Relaxed structures: amorphous Al50Si25Ta25 oxide

A learned potential made each cell by melting and quenching, and set its density. DFT then relaxed only the atoms.

A cell of the glass (Al13O51Si7Ta7), relaxed in r2SCAN:
78
Lattice="10.2761 0 0 0 10.2761 0 0 0 10.2761" pbc="T T T"
Al 2.132 0.282 0.015
Ta 8.002 0.987 0.045
Al 6.525 7.086 0.798
O 0.388 7.516 0.785
O 2.681 9.103 0.767
O 5.506 8.52 0.87
O 9.121 9.871 0.916
O 5.786 3.686 1.011
Si 1.524 3.016 1.173
O 3.033 6.763 1.173
O 1.728 1.381 1.386
O 2.729 3.939 1.605
O 7.437 1.69 1.664
Al 1.715 7.855 1.909
Si 6.119 2.608 2.11
O 0.258 3.439 2.079
O 4.899 1.52 2.172
O 6.778 6.223 2.242
Al 3.006 5.475 2.372
Al 9.488 9.793 2.681
O 0.884 9.162 2.814
O 10.078 1.072 3.246
O 1.754 6.515 3.156
Al 1.591 0.461 3.275
O 4.407 5.478 3.337
O 8.236 8.927 3.352
Si 5.836 6.129 3.515
O 3.244 10.212 3.466
Si 4.588 0.812 3.588
O 6.402 3.145 3.575
Ta 0.22 2.947 3.96
O 5.843 0.077 4.23
O 5.755 7.593 4.277
Al 6.845 8.995 4.285
O 8.887 3.401 4.598
O 1.242 4.37 4.64
O 1.587 1.663 4.719
O 4.182 1.983 4.693
O 6.621 5.461 4.821
Al 1.305 6.114 4.79
Al 7.201 3.766 4.94
O 10.006 6.771 5.247
O 2.339 6.955 5.925
O 7.475 8.406 5.913
Al 6.439 6.878 5.965
Ta 3.151 1.377 6.112
Ta 9.193 7.73 6.537
O 2.824 9.805 6.454
O 10.1 9.437 6.576
O 7.196 3.654 6.652
O 5.006 7.252 6.853
O 7.778 6.247 7.057
Ta 3.34 7.982 7.077
O 4.682 1.321 7.184
O 2.412 2.717 7.333
O 0 1.642 7.499
Si 7.871 4.672 7.697
Si 10.131 0.119 7.9
O 9.46 4.416 7.923
O 9.935 7.428 8.252
Al 10.136 3.002 8.571
Al 4.863 0.588 8.722
O 2.84 7.206 8.684
O 4.308 9.215 8.726
O 8.758 9.958 8.728
Si 2.935 2.875 8.852
O 7.035 4.61 9.041
O 4.067 3.922 9.063
O 0.935 9.98 9.104
O 6.365 0.937 9.473
O 3.334 1.365 9.474
O 1.438 3.138 9.705
O 9.113 2.33 9.816
Al 5.516 4.53 9.826
Ta 9.515 8.289 9.903
O 5.255 6.283 10.076
O 7.947 7.45 10.181
Ta 4.013 7.864 10.189

A cell of the glass (Al15O54Si7Ta7), relaxed in r2SCAN:
83
Lattice="10.4617 0 0 0 10.4617 0 0 0 10.4617" pbc="T T T"
O 8.046 1.918 0.175
O 10.019 7.825 0.285
O 8.978 5.27 0.373
O 5.072 0.758 0.671
Al 9.482 1.039 0.68
Al 8.363 8.469 0.713
Si 5.234 9.596 0.775
O 6.506 5.013 0.992
O 2.196 6.892 1.049
Si 4.903 4.81 1.199
O 6.711 9.358 1.345
Al 0.782 7.889 1.488
O 8.965 9.998 1.457
Si 7.924 5.548 1.551
O 4.78 3.244 1.713
O 1.461 9.513 1.677
O 4.151 8.921 1.782
O 10.391 1.795 1.904
O 7.891 7.179 1.869
Si 4.908 1.677 2.012
Al 3.485 7.289 2.21
O 4.446 5.881 2.302
O 3.491 1.152 2.647
Al 7.665 10.167 2.697
O 6.219 1.224 2.977
O 10.4 7.385 2.972
O 8.365 5.23 3.081
Ta 2.441 10.104 3.124
Si 10.223 1.536 3.461
O 2.502 7.986 3.52
O 8.632 0.97 3.754
O 7.764 8.792 3.828
Ta 8.523 7.078 3.877
O 0.896 0.403 3.953
O 0.054 2.904 4.202
O 1.314 5.39 4.33
Al 1.084 7.103 4.391
Al 7.11 1.644 4.521
O 3.619 9.944 4.756
Si 0.666 4.131 5.074
O 7.475 3.16 5.166
O 9.89 7.494 5.274
O 7.514 6.311 5.373
O 4.631 7.186 5.528
O 6.255 0.492 5.639
Al 3.461 8.387 5.728
O 9.824 4.653 5.88
O 1.714 8.052 5.858
O 1.762 3.412 6.001
Al 4.458 0.412 6.052
Ta 8.007 4.467 6.436
O 8.936 9.903 6.42
O 3.88 1.942 6.538
Al 5.986 6.692 6.454
Ta 10.433 8.799 6.631
Al 7.244 9.973 6.813
O 6.155 4.859 6.853
Si 2.892 3.109 7.093
O 6.689 8.352 7.132
O 4.03 9.491 7.13
O 1.114 10.326 7.133
O 3.562 4.427 7.653
O 8.252 2.989 7.757
O 8.605 5.598 8.02
O 10.179 7.9 8.146
O 6.883 0.456 8.274
O 5.485 6.535 8.35
O 2.055 2.446 8.375
Al 5.067 4.807 8.412
Ta 1.443 0.741 8.72
O 2.864 7.454 8.837
Al 6.391 7.899 8.813
Al 3.627 8.938 8.759
Ta 7.192 2.151 9.005
O 5.775 3.309 9.125
O 0.892 5.605 9.404
Ta 9.658 6.338 9.368
O 2.769 10.25 9.546
O 10.351 0.739 9.679
O 7.837 7.762 9.682
O 5.181 8.927 9.732
Al 2.527 6.147 9.877
O 4.058 5.121 10.261

A cell of the glass (Al13O51Si7Ta7), relaxed in r2SCAN:
78
Lattice="10.2761 0 0 0 10.2761 0 0 0 10.2761" pbc="T T T"
O 6.591 7.888 0.01
O 0.003 4.868 0.12
O 9.585 7.359 0.095
O 2.972 0.825 0.283
Al 1.229 3.641 0.343
O 5.645 10.233 0.267
Al 8.835 1.684 0.449
O 4.838 2.604 0.362
O 8.487 10.162 0.352
O 0.482 1.936 0.596
Si 4.51 1.08 0.767
O 0.912 9.586 0.847
Ta 4.323 4.404 0.912
Ta 2.368 7.706 1.09
Si 1.576 0.753 1.156
O 3.299 6.056 1.191
Al 7.041 9.273 1.228
O 7.667 5.865 1.399
O 7.96 2.499 1.659
O 2.396 3.633 1.727
O 3.528 8.887 1.852
Ta 9.293 6.705 2.201
O 0.844 7.3 2.193
O 5.521 4.322 2.29
O 8.28 8.443 2.256
O 4.538 1.005 2.425
O 1.856 1.096 2.695
Al 7.126 3.496 2.738
O 9.894 5.01 2.778
O 6.083 9.226 2.862
Al 1.94 2.763 3.247
Al 4.333 9.588 3.316
Al 4.653 1.926 3.938
O 6.265 2.531 3.976
O 8.448 6.766 3.978
O 0.503 3.034 4.14
Ta 7.356 8.305 4.145
Si 9.837 4.322 4.246
O 3.396 3.125 4.291
O 8.187 3.914 4.261
O 3.528 8.439 4.375
O 4.345 0.552 4.947
O 8.381 9.45 5.119
O 5.932 7.878 5.246
O 4.003 5.887 5.344
O 0.096 5.295 5.382
Al 3.788 4.219 5.684
Ta 7.037 3.042 5.778
Ta 3.964 7.637 5.949
O 7.038 1.301 6.232
O 5.358 3.669 6.283
Al 8.284 0.062 6.611
Al 3.79 0.572 6.679
Al 1.09 5.718 6.698
O 2.126 7.128 6.746
O 2.395 4.413 6.827
O 9.596 1.107 6.94
O 8.502 3.531 6.889
O 2.956 9.344 6.919
O 2.989 2.006 7.241
O 5.018 7.837 7.719
Si 9.392 2.451 7.772
O 5.064 0.329 7.889
Si 2.195 3.192 7.933
Al 1.775 8.47 7.941
O 7.535 9.336 7.862
O 0.595 3.056 8.086
O 0.149 6.084 8.081
O 0.252 9.14 8.4
Ta 5.892 9.171 8.641
O 8.609 2.278 9.144
O 7.987 5.82 9.117
O 2.583 3.736 9.429
Si 9.599 5.967 9.412
O 2.415 7.91 9.53
Al 9.864 9.118 9.98
O 5.538 5.389 10.083
Si 6.919 6.233 10.271

A cell of the glass (Al15O54Si7Ta7), relaxed in r2SCAN:
83
Lattice="10.4617 0 0 0 10.4617 0 0 0 10.4617" pbc="T T T"
O 9.678 4.109 0.245
O 0.067 1.669 0.459
Al 0.652 10.431 0.503
O 2.498 10.457 0.566
O 1.184 5.753 0.676
O 3.65 8.02 0.805
Si 8.071 7.51 0.856
O 4.327 1.88 1.02
O 6.582 6.729 1.016
Al 2.809 6.432 1.105
Si 10.228 5.281 1.268
O 9.208 6.483 1.384
O 1.982 3.19 1.745
O 3.919 5.217 1.93
Al 2.651 9.151 1.898
O 8.028 8.68 1.968
Al 0.183 2.589 2.055
O 0.88 9.706 2.168
Ta 3.723 3.127 2.251
Ta 5.85 5.689 2.409
O 8.755 2.509 2.482
O 5.743 3.711 2.572
O 2.203 7.474 2.619
O 10.435 4.515 2.713
O 7.566 5.198 3.089
O 3.751 9.709 3.145
O 0.764 1.573 3.388
Si 7.923 9.1 3.528
Ta 7.654 3.348 3.636
O 6.397 9.556 3.785
Al 0.274 10.286 3.759
O 3.437 2.267 3.916
O 5.561 6.808 3.85
O 9.021 10.184 3.899
Si 1.932 7.467 4.243
Al 0.15 4.814 4.516
O 1.809 5.86 4.536
O 6.362 2.277 4.583
O 8.189 7.82 4.579
O 0.555 8.305 4.608
Ta 4.729 9.219 4.676
Al 1.796 1.977 4.859
O 9.005 3.781 4.95
O 3.204 8.028 5.076
O 1.292 3.637 5.21
Al 6.737 6.881 5.243
O 0.777 0.535 5.501
O 4.563 0.33 5.621
O 4.312 4.062 5.615
Al 2.673 4.72 5.67
O 9.907 5.992 5.709
Ta 4.91 2.263 5.808
Al 9.594 7.804 5.845
O 7.092 5.387 5.983
O 5.893 8.182 6.085
Al 8.667 4.883 6.42
O 2.839 2.088 6.455
O 8.747 1.021 6.606
Si 10.24 0.38 6.797
O 10.19 9.237 7.053
O 6.21 2.031 7.202
O 2.417 5.42 7.214
O 8.416 7.651 7.28
Si 7.492 1.076 7.693
Al 6.788 8.356 7.705
O 9.238 4.032 7.883
O 0.433 1.399 7.972
Al 2.09 2.152 8.04
O 7.029 10.063 7.97
O 0.367 6.844 8.653
Al 9.697 8.279 8.726
O 5.64 7.702 8.81
O 1.278 3.567 8.882
Ta 1.671 5.557 8.878
O 8.238 1.802 8.996
O 3.281 1.574 9.093
Ta 9.795 2.853 9.234
O 0.066 9.451 9.732
O 3.178 6.026 9.802
O 8.313 7.95 9.832
Al 4.799 8.454 10.023
O 4.914 10.16 10.12
Si 3.782 0.785 10.373

A cell of the glass (Al13O51Si7Ta7), relaxed in r2SCAN:
78
Lattice="10.2761 0 0 0 10.2761 0 0 0 10.2761" pbc="T T T"
O 9.759 0.215 0.322
Ta 6.262 1.218 0.267
O 3.391 3.296 0.297
Al 8.49 6.804 0.331
O 10.113 7.61 0.459
O 5.303 5.863 0.579
O 8.393 5.115 0.732
O 7.969 2.159 0.94
Al 0.189 9.164 1.192
O 7.235 7.544 1.274
O 1.903 8.643 1.264
Si 5.833 6.926 1.716
O 4.833 1.099 1.754
Al 3.484 2.316 1.782
Al 8.909 0.995 1.892
O 7.137 0.195 2.011
O 4.749 8.146 1.973
O 2.049 1.671 2.403
O 9.706 9.74 2.678
O 4.326 3.523 2.77
Ta 2.817 8.293 2.901
O 9.612 2.265 3.038
O 5.928 5.98 3.068
Ta 5.585 10.025 3.148
O 6.997 3.263 3.407
O 2.866 6.465 3.356
Al 1.117 2.424 3.637
O 3.726 9.734 3.631
O 1.575 4.14 3.758
Ta 5.558 4.311 3.83
O 1.339 8.726 3.995
Al 8.611 3.318 4.067
O 9.363 7.552 4.112
O 6.201 8.533 4.144
Si 10.014 9.037 4.152
Si 2.435 5.277 4.443
O 8.88 4.991 4.502
O 5.706 0.812 4.688
O 3.9 4.743 5.042
Si 8.803 6.438 5.13
O 0.926 1.811 5.23
O 9.442 9.936 5.314
O 8.452 2.472 5.624
O 1.836 6.028 5.721
Si 6.177 7.958 5.678
O 6.137 4.287 5.841
O 7.424 6.951 5.762
Al 9.769 1.264 5.961
O 4.938 7.053 6.136
Si 5.574 0.472 6.316
Al 4.799 5.351 6.477
O 9.652 6.478 6.572
O 6.319 9.316 6.568
Al 7.176 3.084 6.719
O 4.011 0.206 6.764
O 6.184 1.71 7.086
Al 0.925 5.548 7.079
O 1.027 3.952 7.549
O 9.765 1.313 7.76
Si 9.486 7.352 8.023
O 7.856 3.855 8.117
O 4.294 4.951 8.088
O 9.535 8.931 8.068
Al 0.649 2.551 8.43
O 0.716 6.728 8.446
Ta 3.222 0.108 8.489
O 2.033 1.469 8.712
Al 9.08 0.114 8.905
O 8.282 6.777 8.877
O 2.392 8.793 8.972
O 7.393 0.328 9.351
O 4.666 0.427 9.569
O 9.969 3.082 9.799
Ta 8.21 3.625 9.946
Ta 3.973 4.912 9.919
Al 1.569 7.463 9.867
O 6.128 2.98 9.964
O 2.605 6.095 10.227

A cell of the glass (Al15O54Si7Ta7), relaxed in r2SCAN:
83
Lattice="10.4617 0 0 0 10.4617 0 0 0 10.4617" pbc="T T T"
O 10.378 6.156 0.082
O 2.004 1.88 0.151
O 6.266 2.831 0.283
O 5.007 5.673 0.306
Ta 7.884 9.785 0.662
Al 8.699 6.421 0.891
O 2.662 6.357 1.049
Si 4.492 10.104 1.118
Ta 5.864 4.333 1.286
O 7.455 5.197 1.347
O 8.37 8.161 1.282
O 6.121 10.114 1.299
O 3.936 8.596 1.356
O 9.072 0.445 1.482
Al 0.903 5.898 1.564
Ta 2.123 2.612 1.811
O 3.847 3.622 1.764
O 1.095 4.116 1.821
O 3.729 0.617 2.171
O 9.668 6.149 2.395
O 1.13 1.157 2.719
Ta 3.353 7.468 2.78
Al 9.93 0.637 2.987
O 1.34 7.106 2.951
O 5.804 3.986 3.221
O 5.118 7.131 3.406
Al 4.005 3.826 3.56
O 2.91 2.483 3.797
O 2.996 9.013 3.758
O 10.133 9.507 3.828
Ta 9.899 7.26 3.912
Ta 2.909 0.501 4.048
O 8.982 1.594 4.044
O 3.187 5.401 3.977
O 8.11 7.778 4.073
Al 6.435 7.445 4.577
Al 6.258 4.321 4.875
O 9.834 5.789 5.019
O 4.409 0.587 5.071
O 1.483 0.213 5.316
O 6.897 5.871 5.326
O 7.742 3.568 5.359
O 4.631 4.018 5.392
Si 0.205 9.681 5.381
Si 8.342 1.97 5.454
Si 3.461 5.191 5.607
O 0.549 8.071 5.608
O 5.776 8.654 5.669
O 7.09 1.029 5.844
Al 8.498 5.175 5.899
Al 5.774 10.385 5.966
O 4.062 6.539 6.217
O 2.321 4.512 6.442
O 9.456 2.317 6.539
O 9.57 10.035 6.482
O 2.632 8.539 7.245
Al 1.13 7.706 7.281
Ta 4.464 7.969 7.44
O 8.663 5.621 7.554
O 5.004 9.995 7.596
O 0.825 6.101 7.925
O 6.066 7.147 7.95
O 3.064 1.33 8.089
Al 1.741 4.625 8.061
Al 9.709 2.344 8.211
Al 9.593 9.847 8.228
O 10.281 8.251 8.392
O 5.676 1.795 8.485
O 0.779 3.209 8.488
Al 7.133 5.913 8.48
Si 4.454 0.742 8.592
O 6.389 4.35 8.584
O 0.09 0.803 8.71
Al 1.623 1.678 8.948
Al 9.786 6.534 8.868
O 8.238 2.509 9.066
Si 6.689 2.879 9.134
O 3.768 7.319 9.151
O 2.9 4.826 9.339
O 8.186 9.878 9.297
O 8.148 6.631 9.682
O 4.258 0.084 10.051
Si 3.541 6.054 10.13
